Relaxed structures: amorphous Hf44Al23Si18Zr15 oxide

A learned potential made each cell by melting and quenching, and DFT then relaxed it at 0 K.

A cell of the glass, with its volume free (Al8Hf15O64Si6Zr5), relaxed in r2SCAN+rVV10:
98
Lattice="10.6462 0 0 0 10.6462 0 0 0 10.6462" pbc="T T T"
O 8.699 6.959 0.028
O 9.176 1.442 0.229
Si 9.336 8.376 0.212
O 8.237 9.525 0.18
O 1.503 3.584 0.389
O 1.767 0.805 0.821
O 6.421 5.374 0.846
O 4.269 3.491 0.92
O 6.893 0.635 1.419
Hf 5.417 7.123 1.392
O 10.496 8.451 1.417
O 5.202 9.223 1.495
Si 8.488 1.1 1.635
Si 0.708 6.969 1.587
Zr 5.904 2.498 1.723
Hf 2.575 2.602 1.705
O 10.422 5.721 1.901
O 4.316 1.223 2.062
O 8.002 2.475 2.422
Hf 0.842 10.509 2.443
O 9.497 0.255 2.528
O 2.667 9.589 2.567
O 4.238 6.361 2.749
O 6.91 7.278 2.672
Al 4.323 10.182 2.701
O 1.712 7.168 2.802
O 1.527 1.527 3.279
O 10.367 3.501 3.34
O 2.553 3.891 3.29
O 5.314 3.454 3.558
Al 10.036 5.31 3.57
O 8.314 4.762 3.888
Al 8.7 3.047 3.95
O 9.522 6.976 4.149
Hf 4.024 5.126 4.214
O 4.557 9.267 4.226
O 0.726 9.49 4.181
Zr 2.552 8.316 4.319
Hf 7.457 6.529 4.365
Hf 1.202 3.032 4.62
O 4.679 1.143 4.703
Si 5.545 2.465 4.845
O 7.163 2.241 4.86
O 5.812 5.591 5.198
O 3.239 6.608 5.333
Zr 9.979 8.603 5.309
O 0.278 4.913 5.375
O 9.105 10.474 5.419
O 7.744 8.175 5.533
O 9.56 2.639 5.57
Al 4.651 10.336 5.715
O 2.674 4.175 5.774
O 1 7.554 5.784
O 3.001 9.606 6.071
O 1.767 1.754 6.188
O 5.108 3.226 6.22
O 6.422 10.328 6.267
Zr 8.176 1.142 6.37
O 8.087 5.618 6.467
Hf 1.745 5.915 6.664
Si 6.935 8.838 6.772
Hf 9.563 4.363 6.871
Hf 6.39 4.729 7.028
Hf 1.85 0.003 7.246
O 5.59 8.034 7.181
O 0.159 9.604 7.194
O 4.27 0.714 7.351
Zr 3.087 2.945 7.397
O 7.719 3.164 7.48
O 0.019 5.806 7.936
O 8.025 8.985 7.942
O 4.619 5.305 7.966
O 9.105 0.872 8.198
O 2.458 7.206 8.195
O 2.076 4.358 8.325
Al 9.479 9.814 8.351
O 10.213 3.261 8.456
Hf 4.451 7.188 8.627
Si 5.039 1.161 8.721
O 2.189 1.45 8.702
O 4.695 2.762 8.809
O 6.576 0.734 8.971
O 6.864 5.259 8.997
O 2.159 9.539 9.199
Al 1.295 7.988 9.292
Hf 8.461 2.534 9.418
O 10.292 8.737 9.533
Hf 0.484 4.615 9.738
O 5.739 8.139 9.937
Al 2.584 0.367 10.029
O 4.378 0.357 10.011
Hf 5.153 4.476 10.019
O 9.133 4.303 10.341
O 4.197 6.216 10.418
O 6.686 2.979 10.527
Al 7.866 5.49 10.475
O 1.154 6.751 10.612
Hf 6.289 9.935 10.561

A cell of the glass, with its volume free (Al8Hf15O64Si6Zr5), relaxed in r2SCAN+rVV10:
98
Lattice="10.567 0 0 0 10.567 0 0 0 10.567" pbc="T T T"
Hf 7.73 1.908 0
O 9.656 10.499 0.05
Hf 4.792 9.041 0.079
O 6.501 5.717 0.209
Zr 5.071 4.234 0.649
O 8.852 7.887 0.587
Hf 2.99 1.557 1.183
Hf 2.459 6.694 1.222
O 4.653 0.208 1.289
O 9.182 2.824 1.311
O 6.506 2.867 1.301
O 1.062 4.687 1.291
O 1.519 0.029 1.38
Zr 7.15 7.215 1.554
O 7.532 0.571 1.663
O 3.874 5.432 1.666
O 3.021 8.472 1.763
O 5.508 8.3 1.873
O 4.275 2.849 2.209
O 1.751 2.436 2.633
Hf 5.882 1.5 2.697
O 7.569 5.726 2.724
O 1.082 6.571 2.856
Si 9.053 2.68 2.953
Al 0.707 4.809 2.998
Zr 8.705 10.075 2.965
Hf 4.181 9.352 3.143
O 3.358 0.698 3.229
O 0.014 9.336 3.244
O 9.917 1.343 3.267
O 7.745 8.392 3.284
O 9.666 4.128 3.503
Zr 1.289 0.527 3.694
O 7.621 2.444 3.712
O 5.958 10.325 3.801
Hf 3.318 2.929 4.014
Al 8.426 5.421 4.165
O 1.683 4.404 4.376
Hf 0.709 7.851 4.39
O 5.198 2.246 4.516
O 2.425 9.172 4.484
O 4.879 8.117 4.621
O 9.655 6.541 4.794
O 4.061 4.664 4.878
O 8.385 10.22 5.009
O 2.241 1.79 5.248
Hf 6.759 8.947 5.181
O 2.363 6.82 5.289
O 7.403 4.683 5.395
Si 2.667 5.246 5.381
O 0.406 0.24 5.52
Hf 6.65 2.847 5.748
O 7.245 7.107 5.789
Hf 3.596 8.289 6.167
O 10.527 8.423 6.245
Al 9.587 9.995 6.342
Al 6.322 5.758 6.639
O 8.253 2.198 6.722
Hf 9.079 7.015 6.84
O 5.488 9.402 6.757
O 2.292 4.749 6.882
O 3.234 10.25 6.902
Zr 1.649 1.047 7.009
O 5.635 4.102 6.977
O 4.764 6.709 7.088
O 5.43 1.488 7.225
O 0.27 2.89 7.178
O 10.289 5.461 7.172
O 8.276 9.053 7.31
Si 4.755 0.047 7.563
Si 0.854 4.423 7.57
Si 9.464 2.088 7.724
O 10.036 0.554 7.756
O 2.88 2.271 7.88
O 2.472 7.566 7.88
O 7.556 5.931 7.999
Hf 4.583 3.069 8.408
Al 3.8 6.478 8.579
O 9.931 7.777 8.749
Al 1.18 8.163 8.912
O 1.155 4.439 9.134
O 4.531 10.324 9.118
O 9.237 2.641 9.233
O 4.206 4.905 9.238
O 7.359 0.474 9.294
O 1.348 9.868 9.328
Hf 8.291 9.332 9.391
O 6.654 3.427 9.455
Al 7.513 5.019 9.499
O 3.77 7.391 10.1
O 6.608 8.503 10.054
O 9.203 5.186 10.176
O 1.144 1.794 10.331
O 4.068 2.581 10.327
Al 9.895 6.799 10.276
O 1.056 7.118 10.373
Si 0.685 0.194 10.547
Hf 0.101 3.596 10.549

A cell of the glass, with its volume free (Al8Hf15O64Si6Zr5), relaxed in r2SCAN+rVV10:
98
Lattice="10.529 0 0 0 10.529 0 0 0 10.529" pbc="T T T"
O 3.515 5.184 0.057
Zr 7.433 2.805 0.18
O 10.13 9.65 0.511
O 5.633 3.68 0.672
Al 7.411 7.76 0.831
Hf 10.384 1.018 0.931
Zr 3.622 3.094 0.871
O 9.124 7.093 0.991
O 4.676 9.39 1.044
Si 9.705 5.494 1.109
Si 3.397 8.422 1.134
O 6.48 1.165 1.177
O 8.217 4.626 1.17
O 0.893 6.182 1.168
Hf 0.615 8.216 1.321
O 1.7 3.772 1.377
Hf 5.497 5.501 1.562
O 8.602 2.159 1.917
O 4.182 7.208 1.936
O 7.252 9.177 2.046
O 2.293 9.214 2.069
O 3.683 1.94 2.54
O 3.886 4.561 2.543
O 6.829 6.906 2.477
O 10.056 4.908 2.704
O 0.82 1.003 2.784
Hf 7.426 0.647 2.864
O 9.23 10.327 2.929
O 6.437 4.194 3.049
Hf 8.38 3.79 3.143
Hf 1.742 4.908 3.126
Hf 5.452 8.4 3.14
O 10.527 7.957 3.229
Hf 2.619 0.443 3.641
Zr 8.613 8.42 3.628
O 4.571 10.145 3.633
Hf 4.716 3.209 3.917
O 2.241 6.624 3.868
O 6.333 1.83 4.19
Al 10.209 0.647 4.268
O 8.833 1.867 4.404
O 6.944 9.6 4.398
O 2.307 3.581 4.465
O 5.1 7.469 4.788
O 2.042 9.466 4.77
O 8.579 4.274 5.118
Hf 1.155 7.792 5.117
O 3.885 1.621 5.191
O 4.765 4.654 5.169
O 8.689 7.008 5.199
O 9.662 9.589 5.185
O 1.045 1.287 5.277
Hf 5.518 0.247 5.372
O 0.377 5.569 5.455
Al 7.893 2.496 5.816
Si 9.287 5.594 5.815
Zr 4.393 6.232 6.137
Zr 2.207 2.575 6.195
O 4.289 9.652 6.375
O 7.162 0.726 6.548
O 2.409 6.908 6.548
O 6.577 3.303 6.59
Hf 9.022 8.735 6.897
O 3.021 4.521 7.029
Al 1.409 5.373 7.007
O 0.103 7.704 7
O 8.899 2.221 7.329
O 0.707 3.628 7.286
O 7.161 8.233 7.346
O 9.171 5.371 7.407
O 6.156 5.816 7.43
O 2.954 1.017 7.725
Si 3.473 9.948 7.709
Si 8.056 0.923 7.928
Si 6.332 4.232 7.864
O 2.193 9.106 8.077
O 9.083 10.256 8.164
O 4.081 6.764 8.398
Hf 9.644 3.748 8.537
O 5 3.818 8.632
Al 2.415 7.462 8.581
Hf 5.968 7.592 8.721
Al 3.556 4.769 8.783
O 1.653 5.846 8.81
O 4.687 9.504 8.778
O 7.577 3.995 8.966
O 7.017 1.24 9.15
Al 2.615 1.61 9.336
O 2.433 3.363 9.45
O 9.386 2.237 10.018
O 6.95 8.904 10.028
O 4.141 1.393 10.193
O 10.27 4.756 10.233
Hf 5.679 0.014 10.252
O 2.421 7.966 10.445
O 1.466 1.062 10.454
Al 1.611 4.948 10.485
O 6.343 6.538 10.469

A cell of the glass, with its volume free (Al8Hf15O66Si7Zr5), relaxed in r2SCAN+rVV10:
101
Lattice="10.8902 0 0 0 10.8902 0 0 0 10.8902" pbc="T T T"
Zr 1.535 4.584 0.247
O 0.168 8.616 0.19
O 3.71 5.134 0.272
Hf 7.127 7.131 0.404
O 10.135 0.039 0.572
O 2.89 2.735 0.627
O 5.832 2.779 0.633
Al 8.925 1.324 0.716
Hf 3.648 7.08 0.673
Al 2.604 0.979 0.945
O 4.22 0.378 1.027
O 9.076 3.112 1.021
O 1.702 6.604 1.217
O 5.487 7.644 1.373
O 7.63 0.539 1.634
O 7.709 5.707 1.673
Zr 5.707 1.253 1.85
Hf 10.013 9.254 1.799
O 8.062 8.491 1.902
Al 8.215 4.063 2.202
O 1.267 4.152 2.206
O 1.895 1.285 2.528
O 3.409 7.888 2.632
O 10.216 7.414 2.755
O 0.936 9.461 2.828
Hf 1.438 7.497 2.939
Zr 3.044 3.226 2.975
O 5.652 10.003 2.962
O 7.16 2.963 3.074
O 4.222 4.872 3.095
Al 5.095 8.257 3.157
O 9.634 10.663 3.268
O 9.27 4.846 3.384
Hf 8.403 6.788 3.428
Hf 7.64 10.293 3.472
O 4.598 1.791 3.566
O 6.098 6.761 3.766
Hf 0.717 0.386 3.885
Hf 0.255 4.18 4.002
O 10.524 2.237 4.22
Si 5.016 5.588 4.333
O 1.068 6.122 4.312
O 8.047 8.66 4.511
O 2.061 3.356 4.568
Hf 4.41 0.023 4.732
O 6.783 0.644 4.73
O 4.605 8.913 4.864
O 2.447 10.728 4.888
Zr 6.703 2.703 4.96
O 5.763 4.402 5.142
O 4.016 6.347 5.308
O 8.92 6.521 5.437
O 0.067 0.316 5.858
O 8.296 3.336 5.928
O 10.574 4.513 5.952
Al 8.865 8.21 5.988
O 10.588 8.503 5.99
Al 3.887 7.855 6.099
Hf 0.599 6.565 6.222
Hf 10.154 2.212 6.253
O 2.133 8.147 6.269
O 4.699 0.881 6.519
Hf 1.088 9.787 6.894
Hf 8.746 5.056 7.029
O 2.024 5.553 7.068
O 8.757 1.157 7.277
O 0.788 2.528 7.399
O 7.999 8.595 7.394
O 6.939 5.828 7.471
O 4.668 8.323 7.557
O 2.487 0.116 7.793
O 10.199 6.478 7.837
Si 4.041 0.619 7.98
O 4.289 5.783 8.399
Si 2.712 5.435 8.472
O 9.099 4.067 8.632
Si 5.878 5.328 8.551
O 5.763 3.719 8.67
O 0.535 8.938 8.677
O 10.751 0.472 8.825
Si 9.118 0.743 8.76
Si 7.917 8.8 8.946
O 4.949 10.525 8.877
Hf 1.601 1.931 9.022
O 3.752 1.889 8.952
Si 4.884 8.915 9.009
O 2.499 3.97 9.188
O 8.409 10.281 9.328
O 1.869 6.352 9.566
O 6.418 8.565 9.606
Hf 10.806 7.105 9.665
O 8.772 1.831 9.912
O 8.704 7.715 9.922
O 6.257 5.858 10.064
O 3.84 8.374 10.103
Al 0.38 10.164 10.121
Zr 4.531 3.432 10.231
Al 9.673 3.62 10.208
O 0.427 2.935 10.339
O 1.77 0.304 10.483
O 10.468 5.322 10.649

A cell of the glass, with its volume free (Al8Hf16O68Si6Zr6), relaxed in r2SCAN+rVV10:
104
Lattice="10.7081 0 0 0 10.7081 0 0 0 10.7081" pbc="T T T"
Hf 3.566 7.308 0.223
O 5.427 5.075 0.331
O 8.409 0.272 0.526
Zr 4.434 1.004 0.568
O 7.861 7.728 0.584
Hf 9.81 8.418 0.57
O 2.764 5.449 0.712
O 2.382 0.917 0.85
O 0.073 1.34 0.864
O 3.672 9.311 0.928
Si 9.17 1.622 0.975
O 10.506 4.525 0.996
O 7.798 5 1.095
O 3.759 3.115 1.324
Hf 6.424 6.634 1.427
Si 1.184 0.58 1.876
O 0.336 7.18 1.874
Al 3.458 4.584 2.223
O 4.338 7.017 2.172
O 1.165 9.732 2.203
Al 8.856 4.212 2.314
Al 0.58 5.474 2.254
O 6.153 8.77 2.327
O 9.047 2.342 2.438
O 9.358 9.093 2.439
O 4.744 0.622 2.596
Hf 4.209 9.045 2.774
O 2.07 5.161 3.188
O 1.128 1.402 3.262
O 7.148 6.691 3.314
O 7.233 0.325 3.526
O 10.017 5.003 3.487
Hf 7.715 8.845 3.513
O 7.566 3.849 3.633
O 4.536 4.858 3.611
Zr 0.471 8.405 3.669
O 2.714 8.151 3.873
Si 5.667 0.659 3.953
Zr 8.3 2.047 4.509
Hf 6.356 5.251 4.468
O 9.393 7.632 4.546
Hf 3.181 6.31 4.595
O 4.979 10.017 4.624
Si 0.78 0.774 4.748
O 0.061 10.037 4.671
O 5.803 1.949 4.944
O 1.146 6.715 5.231
O 10.283 1.745 5.318
O 5.085 6.633 5.449
O 2.162 0.575 5.515
Hf 10.22 5.575 5.483
O 7.044 8.666 5.467
O 7.895 5.892 5.817
O 7.941 0.645 5.919
Al 8.424 7.668 6.048
O 8.589 3.407 6.088
O 6.048 4.324 6.324
O 0.548 4.049 6.369
O 3.123 5.51 6.58
Hf 5.312 9.359 6.567
O 3.625 8.336 6.797
O 3.254 2.818 6.872
Hf 5.247 2.525 7.009
O 9.068 9.108 6.968
O 4.531 0.531 7.102
Al 2.722 1.018 7.084
O 9.64 6.764 7.083
Al 7.77 4.621 7.165
Si 8.344 10.523 7.202
Al 2.081 4.168 7.333
Hf 10.03 2.577 7.397
Hf 5.151 5.976 7.514
O 1.143 1.723 7.67
Hf 2.273 7.185 7.731
O 6.013 7.875 7.899
O 0.764 8.67 7.883
O 6.904 10.28 8.009
O 1.1 5.67 8.148
O 9.076 0.854 8.233
O 6.92 2.567 8.262
Al 9.862 7.974 8.321
O 9.137 4.367 8.352
O 4.888 4.045 8.497
O 6.926 5.507 8.515
O 2.349 10.675 8.697
O 3.738 6.299 8.987
Si 1.432 9.454 9.172
O 1.965 3.828 9.26
O 10.543 2.798 9.398
O 8.794 8.896 9.406
Hf 7.308 1.077 9.642
Hf 10.674 4.871 9.647
O 2.339 8.185 9.603
Zr 6.795 8.7 9.636
Zr 1.491 1.73 9.733
O 3.575 1.994 9.655
O 10.249 6.914 9.85
Zr 6.954 4.096 10.075
Hf 3.783 4.034 10.174
O 0.359 9.8 10.283
O 5.87 10.456 10.294
O 5.46 7.57 10.542
O 8.446 2.651 10.628
O 5.956 2.319 10.68

A cell of the glass, with its volume free (Al8Hf15O64Si6Zr5), relaxed in r2SCAN+rVV10:
98
Lattice="10.6513 0 0 0 10.6513 0 0 0 10.6513" pbc="T T T"
O 1.628 4.516 0.252
O 7.8 2.303 0.633
O 8.387 7.466 0.551
O 3.055 8.857 0.744
Hf 7.512 0.254 0.77
O 5.54 7.072 0.908
O 9.172 9.853 1.006
Si 4.585 1.019 1.251
O 9.194 4.46 1.293
O 4.475 2.624 1.39
O 2.946 6.42 1.535
Si 1.972 5.156 1.749
O 3.141 0.464 1.833
Zr 9.389 6.305 1.849
O 5.849 0.308 1.917
Hf 9.474 2.713 2.125
O 0.588 1.917 2.248
O 0.655 5.61 2.536
O 2.717 4.038 2.634
Al 5.645 6.638 2.592
O 10.51 7.971 2.589
O 8.385 0.919 2.676
Hf 3.174 8.994 2.786
O 7.378 6.34 2.878
Hf 9.989 9.91 2.941
Al 1.915 1.129 2.986
O 1.392 10.074 3.145
O 4.951 7.991 3.533
O 4.902 5.365 3.606
Hf 4.295 3.36 3.707
O 2.332 7.497 3.739
Al 0.649 6.954 3.955
O 6.092 2.558 4.103
O 9.16 3.208 4.059
O 9.669 6.076 4.233
O 2.955 1.791 4.272
O 8.831 8.879 4.302
O 3.958 10.107 4.346
O 10.063 0.614 4.487
Hf 7.772 1.593 4.548
Hf 7.774 6.223 4.839
Hf 3.377 6.2 4.885
O 1.38 5.641 5.137
O 6.839 10.588 5.344
O 0.512 8.176 5.442
Hf 5.407 9.081 5.412
O 3.556 4.239 5.499
Al 3.326 0.564 5.64
Zr 10.349 4.531 5.612
Si 9.639 8.621 5.695
O 6.346 7.219 5.803
O 0.967 2.905 6.047
O 8.194 4.762 6.116
O 3.552 7.588 6.239
O 1.743 10.6 6.24
Hf 0.043 1.062 6.294
O 8.795 7.386 6.343
O 8.588 1.679 6.478
Al 2.579 3.384 6.721
O 9.52 9.896 6.699
O 3.801 2.008 6.787
O 4.198 10.036 6.765
O 6.062 3.562 7.087
Zr 2.075 8.714 7.277
Al 7.4 7.593 7.38
O 6.472 9.127 7.359
Hf 7.809 0.076 7.466
O 10.51 5.12 7.486
Si 5.195 2.366 7.67
Al 7.384 4.528 7.712
O 5.989 0.951 7.855
O 0.19 1.183 8.292
O 0.429 8.434 8.318
O 2.324 3.939 8.383
O 7.086 6.177 8.415
Hf 4.926 9.917 8.734
O 2.379 6.844 8.788
O 8.362 8.469 8.771
O 8.292 3.604 8.881
O 2.878 9.723 8.88
Zr 0.971 5.499 9.07
O 4.96 7.939 9.111
O 4.765 2.685 9.154
O 8.246 0.864 9.345
Si 0.597 1.215 9.826
Si 8.591 2.407 9.848
Zr 10.002 8.534 10.006
Hf 6.796 7.575 10.073
O 2.121 1.629 10.192
Hf 3.389 3.447 10.249
O 4.258 5.162 10.18
O 6.541 9.609 10.198
O 4.378 0.411 10.392
Hf 3.659 7.02 10.388
O 0.715 10.324 10.447
O 10.139 2.27 10.463
O 0.005 6.69 10.496
Al 2.594 10.401 10.549
